Relaxed structures: amorphous Sn51Zn35In14 oxide

A learned potential made each cell by melting and quenching, and DFT then relaxed it at 0 K.

A cell of the glass, with its volume free (In6O63Sn20Zn14), relaxed in r2SCAN+rVV10:
103
Lattice="10.8784 0 0 0 10.8784 0 0 0 10.8784" pbc="T T T"
O 0.189 0.549 0.034
O 5.618 3.363 0.084
Zn 1.073 4.162 0.145
O 5.004 6.014 0.485
O 7.944 6.746 0.535
O 2.745 10.648 0.507
O 2.821 2.524 0.654
Sn 3.886 4.257 0.832
O 0.509 8.283 0.804
In 7.248 10.577 0.826
Sn 9.207 5.062 0.983
O 5.562 0.954 1.315
O 10.423 3.453 1.265
O 8.325 1.598 1.478
Sn 1.042 10.164 1.529
In 9.395 8.201 1.573
Zn 3.599 0.997 1.833
Sn 3.248 7.434 1.812
Sn 6.548 2.66 1.899
O 7.413 4.529 1.901
Sn 6.45 6.427 1.921
O 2.605 5.575 2.088
O 7.408 8.729 2.132
O 1.165 1.082 2.45
Zn 10.133 1.895 2.413
O 4.808 3.769 2.541
O 9.755 6.308 2.514
O 10.189 9.882 2.539
O 4.993 7.562 2.696
O 2.432 9.004 2.734
O 3.546 0.993 3.762
Zn 1.876 5.274 3.848
O 7.218 6.555 3.824
O 6.245 2.179 3.886
O 2.332 3.369 4.083
Sn 7.036 8.593 4.073
O 7.74 10.447 4.184
O 10.293 1.58 4.295
Sn 4.302 2.837 4.309
Sn 1.536 1.504 4.406
O 8.767 4.146 4.489
Sn 9.242 6.061 4.493
In 9.86 10.355 4.531
O 9.027 8.185 4.807
In 3.023 9.095 4.79
O 0.318 5.598 4.94
O 2.678 7.011 4.993
O 5.375 8.953 5.078
O 1.314 10.503 5.107
Zn 6.612 0.68 5.186
Zn 7.092 3.623 5.167
O 5.299 4.199 5.52
Zn 9.659 2.921 5.726
O 7.917 1.902 5.961
O 3.844 2.097 6.173
O 0.632 2.358 6.346
O 8.863 6.297 6.511
Sn 1.465 6.362 6.482
O 0.489 8.101 6.552
O 9.662 10.22 6.595
O 2.621 4.681 6.757
O 3.464 9.609 6.803
Sn 9.378 8.251 6.952
O 6.071 0.309 7.07
In 5.56 9.153 7.141
Zn 0.012 0.679 7.252
Sn 4.428 3.708 7.308
Zn 3.736 0.634 7.395
O 8.899 3.457 7.603
Zn 1.695 9.395 7.559
Sn 1.362 3.48 7.825
O 7.572 8.742 7.82
Sn 7.615 1.583 7.896
O 0.275 5.175 7.851
O 1.733 0.538 8.123
O 6.064 2.886 8.264
Sn 9.125 5.286 8.306
O 2.147 7.068 8.411
O 4.882 5.194 8.515
O 9.5 0.998 8.614
O 3.082 2.816 8.651
O 9.691 7.287 8.832
O 5.085 7.996 8.796
O 7.335 6.068 8.908
O 0.644 9.253 9.139
O 4.096 0.448 9.355
Sn 3.838 6.55 9.432
O 0.642 2.809 9.606
Zn 6.496 4.441 9.555
Zn 10.002 10.264 9.64
Sn 7.276 7.939 9.679
Sn 0.639 7.414 9.832
O 7.331 1.124 9.89
Sn 2.15 1.263 9.976
Zn 5.437 1.653 9.98
O 8.62 4.104 10.145
O 2.686 5.082 10.323
Zn 4.23 9.586 10.269
In 9.508 2.163 10.411
O 8.69 9.277 10.634
O 10.805 5.754 10.726
O 3.077 7.936 10.764
O 6.043 9.149 10.769

A cell of the glass, with its volume free (In6O63Sn20Zn14), relaxed in r2SCAN+rVV10:
103
Lattice="10.8118 0 0 0 10.8118 0 0 0 10.8118" pbc="T T T"
Zn 6.519 2.551 0.111
O 5.954 5.843 0.13
Sn 9.446 7.181 0.297
Sn 2.594 3.319 0.392
Sn 1.611 10.516 0.423
O 6.728 0.664 0.529
O 3.715 10.782 0.593
Sn 8.804 0.054 0.867
Sn 5.551 7.678 0.972
O 1.579 1.696 1.125
O 1.664 5.028 1.246
O 3.559 7.174 1.194
O 9.318 5.296 1.409
O 7.643 7.419 1.501
O 9.39 1.86 1.599
O 6.861 3.547 1.61
O 10.726 10.514 1.571
Sn 7.249 5.42 1.865
O 10.493 7.493 2.135
O 2.106 9.439 2.07
O 3.442 3.399 2.335
O 5.469 9.183 2.374
O 8.176 10.111 2.586
Sn 0.248 1.443 2.682
Zn 8.482 3.075 2.704
Sn 0.13 5.378 2.682
In 3.595 5.435 2.655
O 5.498 6.342 2.657
Sn 3.735 10.238 2.734
Zn 8.933 8.43 3.043
Zn 6.583 0.212 3.205
O 4.735 1.005 3.325
O 10.786 3.372 3.294
Zn 1.326 8.224 3.314
O 1.936 6.349 3.511
O 7.809 4.758 3.687
O 7.399 1.898 3.811
O 2.006 0.865 3.901
Zn 5.223 7.863 3.914
Sn 3.538 2.458 4.204
O 3.551 8.842 4.203
O 10.311 0.865 4.565
O 4.786 4.16 4.594
Zn 6.592 3.4 4.711
O 10.559 5.631 4.679
O 8.546 8.016 4.834
O 0.441 8.945 4.899
O 2.199 3.691 5.014
Zn 8.594 5.359 5.285
O 6.719 10.442 5.312
In 8.379 1.046 5.394
Zn 1.69 5.693 5.389
O 5.953 6.978 5.396
In 0.23 3.362 5.567
Sn 1.019 10.793 5.621
O 9.023 3.24 5.832
Zn 6.892 8.592 5.908
O 3.876 1.446 5.985
Zn 3.444 8.422 6.059
Sn 5.085 5.392 6.26
O 3.303 6.455 6.26
Sn 9.917 8.019 6.269
O 6.545 2.026 6.5
O 6.925 4.59 6.479
Sn 5.446 0.365 6.849
O 1.038 1.685 6.828
O 2.311 9.813 6.821
O 9.038 6.242 6.908
O 5.048 9.162 6.964
O 1.016 4.729 7.169
O 8.905 1.125 7.423
O 10.425 9.832 7.367
O 0.542 7.394 7.549
O 8.124 8.593 7.488
Sn 7.887 3.085 7.6
In 2.976 2.31 7.737
O 4.131 4.144 7.671
Zn 2.547 5.62 7.97
Zn 7.521 6.761 8.125
O 5.61 6.294 8.186
In 10.298 5.475 8.442
Sn 1.322 9.052 8.422
O 4.26 0.785 8.536
Zn 4.767 8.049 8.507
O 9.567 3.518 8.636
Sn 8.629 10.219 8.563
O 6.675 10.787 8.585
In 10.797 1.825 8.773
O 2.875 7.656 8.847
O 6.74 3.472 9.213
O 1.326 0.13 9.287
O 1.755 2.869 9.394
Sn 5.127 4.684 9.474
O 8.587 6.258 9.593
O 9.339 0.776 9.879
O 3.137 5.229 9.893
Sn 5.273 0.018 10.105
O 0.293 6.301 10.2
O 5.474 8.808 10.152
O 8.911 9.112 10.428
O 4.483 3.022 10.517
O 1.169 8.67 10.468
Sn 2.14 6.837 10.685

A cell of the glass, with its volume free (In4O59Sn20Zn13), relaxed in r2SCAN+rVV10:
96
Lattice="10.6932 0 0 0 10.6932 0 0 0 10.6932" pbc="T T T"
O 6.915 4.921 0.091
O 8.365 2.245 0.228
O 4.272 4.246 0.216
O 2.011 10.198 0.241
O 3.222 1.814 0.291
O 8.449 7.672 0.295
O 5.331 9.566 0.285
O 0.618 2.38 0.649
O 4.686 6.918 0.56
Sn 8.533 5.683 0.992
Sn 6.632 2.075 1.251
O 0.769 8.196 1.259
O 10.179 10.537 1.436
Sn 5.346 5.29 1.576
Sn 9.762 1.851 1.716
Zn 2.341 2.641 1.809
Zn 4.549 8.392 1.759
Sn 9.585 8.558 1.85
O 9.133 3.989 2.191
Sn 1.397 9.996 2.163
O 9.709 6.556 2.375
O 5.412 0.904 2.492
O 7.94 1.066 2.474
O 6.174 3.522 2.525
O 7.058 6.037 2.52
O 1.558 4.274 2.572
O 7.877 8.666 2.804
O 3.043 9.084 2.795
O 1.951 1.007 3.039
O 4.364 5.859 3.225
Sn 10.613 5.052 3.348
Sn 6.785 10.268 3.339
O 3.643 3.093 3.4
O 5.528 8.645 3.471
O 0.007 9.233 3.583
O 10.236 2.012 3.698
Zn 7.738 4.191 3.803
Sn 2.862 4.886 4.092
Sn 5.188 2.193 4.153
Sn 7.037 7.215 4.198
O 1.281 6.187 4.303
In 3.828 9.614 4.581
Zn 8.795 1.381 4.821
Sn 1.201 1.604 4.818
O 9.474 4.469 4.848
O 7.179 2.513 4.876
O 8.095 10.215 4.914
O 5.511 0.26 4.974
O 8.98 7.355 5.146
O 7.061 5.435 5.26
O 1.804 3.391 5.395
Sn 10.036 9.094 5.443
O 2.552 0.372 5.667
O 6.277 7.901 5.905
O 10.351 0.595 5.956
O 4.807 2.907 6.02
O 3.273 5.653 6.043
Zn 1.425 6.667 6.183
O 1.125 8.62 6.327
Sn 8.837 5.652 6.396
O 3.973 8.896 6.479
In 6.712 9.81 6.606
Zn 4.658 6.991 6.657
Zn 3.078 3.785 6.843
Sn 6.642 2.802 6.861
O 0.011 5.706 7.133
O 8.95 9.303 7.184
O 7.505 1.036 7.409
O 8.224 3.902 7.42
Sn 2.524 9.962 7.413
Sn 9.615 0.39 7.985
O 8.015 6.489 8.141
O 5.767 3.605 8.467
O 4.855 6.419 8.513
O 0.863 10.53 8.488
O 3.516 0.779 8.588
O 10.326 2.149 8.553
O 6.561 8.988 8.581
O 2.642 3.434 8.661
Zn 6.475 5.468 8.902
Zn 0.259 5.933 8.994
Sn 8.525 8.255 9.005
O 3.076 8.727 8.955
O 10.49 7.931 9.065
In 8.951 3.433 9.331
Sn 4.301 2.709 9.535
Zn 4.981 8.124 9.539
In 1.494 1.612 9.599
O 8.694 10.255 9.632
Zn 3.529 5.743 9.848
O 1.824 6.435 9.948
Zn 6.75 10.497 9.867
Sn 1.435 8.408 10.061
O 5.853 1.515 10.227
O 9.744 5.056 10.217
Zn 3.858 10.659 10.486

A cell of the glass, with its volume free (In6O63Sn20Zn14), relaxed in r2SCAN+rVV10:
103
Lattice="10.9227 0 0 0 10.9227 0 0 0 10.9227" pbc="T T T"
Zn 10.294 9.948 0.032
O 6.873 4.758 0.08
O 6.044 1.57 0.196
Sn 4.034 6.17 0.325
O 9.967 4.903 0.521
Zn 1.326 1.611 0.689
O 3.209 7.936 0.74
Zn 1.238 4.871 0.947
Sn 4.465 0.506 0.96
Sn 7.892 1.421 1.018
O 8.288 6.882 0.965
O 3.167 2.031 1.317
Zn 6.686 7.976 1.303
Sn 8.251 4.808 1.562
Sn 10.182 7.4 1.552
O 5.526 9.709 1.572
O 3.134 5.178 1.848
O 2.862 10.232 1.83
O 10.204 9.351 1.868
O 0.802 6.318 2.158
O 5.229 6.827 2.244
O 0.301 1.189 2.274
O 7.832 2.97 2.27
Sn 3.961 8.592 2.434
O 7.928 0.305 2.637
O 5.033 1.016 2.883
O 5.247 3.627 3.009
O 7.364 8.789 3.089
Zn 1.475 10.59 3.11
O 10.154 4.064 3.211
Sn 3.616 2.492 3.313
O 7.588 5.524 3.353
O 1.955 3.681 3.459
Sn 2.21 5.773 3.567
O 9.652 7.105 3.567
Sn 6.271 10.479 3.589
In 9.524 10.258 3.7
Sn 0.341 2.462 3.815
Sn 5.606 5.413 3.767
O 2.854 7.672 3.809
Zn 6.761 2.583 3.964
O 2.312 1.122 4.206
O 4.723 9.336 4.245
O 0.444 9.613 4.351
Sn 7.894 7.551 4.523
O 9.85 1.242 4.599
Sn 9.959 5.403 4.66
O 3.913 5.6 4.929
O 6.702 0.927 4.998
O 6.048 6.97 5.047
O 0.941 5.736 5.153
O 6.347 4.095 5.435
O 3.931 2.742 5.485
Sn 4.24 7.733 5.524
O 8.496 9.241 5.452
O 0.932 2.645 5.923
O 9.622 3.931 5.988
O 8.674 6.373 5.953
Zn 0.933 8.888 5.976
Sn 2.574 1.412 6.261
In 9.844 1.856 6.524
O 2.563 8.044 6.461
Zn 1.235 4.51 6.646
Zn 6.166 1.069 6.833
Sn 4.773 4.127 6.791
In 7.876 4.509 6.929
O 4.203 0.352 6.969
O 1.522 10.737 7.026
O 5.018 8.484 7.268
O 7.903 2.234 7.36
O 3.034 4.799 7.429
O 0.003 7.861 7.438
In 9.109 8.769 7.399
In 3.259 9.541 7.792
O 9.626 10.768 7.84
O 6.146 5.349 7.877
O 5.33 2.715 8.205
O 2.422 2.058 8.322
O 6.681 0.013 8.448
O 0.479 5.04 8.467
Zn 6.256 9.089 8.548
O 10.361 2.183 8.576
Zn 0.835 0.709 8.674
Zn 4.224 1.251 8.81
O 8.686 5.075 8.823
O 7.782 7.936 8.758
Sn 8.379 1 8.942
Sn 0.894 7.06 9.074
O 2.179 8.562 9.19
In 2.487 3.981 9.286
Sn 7.112 6.17 9.519
Sn 10.096 3.876 9.684
Zn 5.834 3.305 10.145
O 3.9 10.767 10.059
O 4.283 4.434 10.26
O 2.117 5.921 10.269
O 8.512 2.576 10.356
O 5.673 7.251 10.442
O 0.937 0.046 10.478
O 10.682 7.909 10.535
O 0.975 3.311 10.679
O 8.611 10.893 10.698
Zn 2.345 9.547 10.825

A cell of the glass, with its volume free (In6O63Sn20Zn14), relaxed in r2SCAN+rVV10:
103
Lattice="10.9316 0 0 0 10.9316 0 0 0 10.9316" pbc="T T T"
Sn 2.775 4.28 0.084
O 4.167 5.703 0.057
Sn 6.651 8.18 0.334
In 5.694 0.881 0.376
Sn 8.289 2.913 0.373
O 1.858 2.55 0.546
O 6.204 3.085 0.512
O 9.661 4.376 0.523
Zn 8.919 10.522 0.471
O 9.785 1.501 0.589
Sn 0.968 8.697 0.776
O 3.768 0.7 1.019
O 8.388 7.491 1.106
O 6.926 10.064 1.094
O 1.076 10.686 1.289
Zn 0.24 3.709 1.454
Zn 3.85 6.871 1.546
O 1.676 5.117 1.583
O 5.541 7.708 1.876
O 2.529 8.285 2.045
O 10.883 7.511 2.17
O 7.92 3.478 2.415
O 3.89 3.571 2.413
O 9.274 9.878 2.399
O 6.098 1.096 2.522
Zn 2.661 2.063 2.456
In 5.858 3.119 2.639
In 10.813 0.567 2.812
O 0.675 2.531 2.923
Sn 9.028 7.822 2.963
Sn 7.494 10.764 3.107
In 1.536 6.583 3.165
Zn 2.902 9.82 3.447
O 3.98 6.428 3.525
O 9.005 1.21 3.609
O 7.704 6.353 3.647
Sn 5.623 7.636 3.898
O 7.361 8.819 3.857
O 0.949 10.024 3.91
O 2.95 0.92 3.963
Zn 3.632 4.563 4.004
Sn 8.19 4.447 4.103
O 4.6 9.348 4.29
O 10.034 5.076 4.447
O 6.189 4.204 4.524
O 1.737 4.926 4.543
Zn 0.31 3.523 4.594
O 9.861 7.867 4.872
O 7.174 0.136 5.099
O 1.724 7.599 5.122
Sn 9.052 1.146 5.634
O 0.263 1.826 5.614
O 8.668 3.098 5.626
Sn 0.42 9.138 5.602
Zn 5.321 10.548 5.631
Sn 2.231 1.176 5.785
O 5.932 7.127 5.819
Zn 7.942 9.176 5.81
O 9.654 10.225 5.9
O 3.858 4.836 5.98
Sn 2.259 6.017 6.223
In 9.559 6.297 6.213
Sn 5.796 5.171 6.328
O 4.238 0.968 6.42
O 1.818 10.317 6.549
O 7.869 5.194 6.783
O 0.414 5.547 7.07
O 2.488 2.629 7.223
O 6.35 9.594 7.248
O 7.752 1.422 7.29
O 8.355 7.828 7.305
O 5.949 3.442 7.452
Sn 8.154 3.365 7.667
O 0.267 8.484 7.679
Sn 4.402 2.246 7.957
O 2.598 6.856 8.024
O 5.407 6.023 8.128
Sn 6.415 7.739 8.228
O 9.97 2.792 8.338
Zn 0.932 3.011 8.295
Zn 1.436 10.026 8.385
O 9.254 10.655 8.529
Sn 7.172 0.024 8.593
Sn 9.53 8.684 8.836
Sn 0.85 6.308 8.944
O 5.294 0.793 9.11
O 1.128 0.994 9.143
O 9.882 6.719 9.334
Zn 10.104 1.2 9.497
O 7.735 3.906 9.544
O 1.395 4.488 9.533
O 4.079 3.384 9.609
Zn 3.361 7.856 9.646
O 7.587 9.038 9.565
O 5.151 8.406 9.774
In 5.778 4.746 9.875
O 7.028 6.506 10.097
O 2.328 9.651 10.054
O 7.639 1.01 10.331
O 1.677 7.206 10.527
O 10.303 9.302 10.61
Sn 2.184 0.637 10.808
Zn 8.852 5.991 10.84
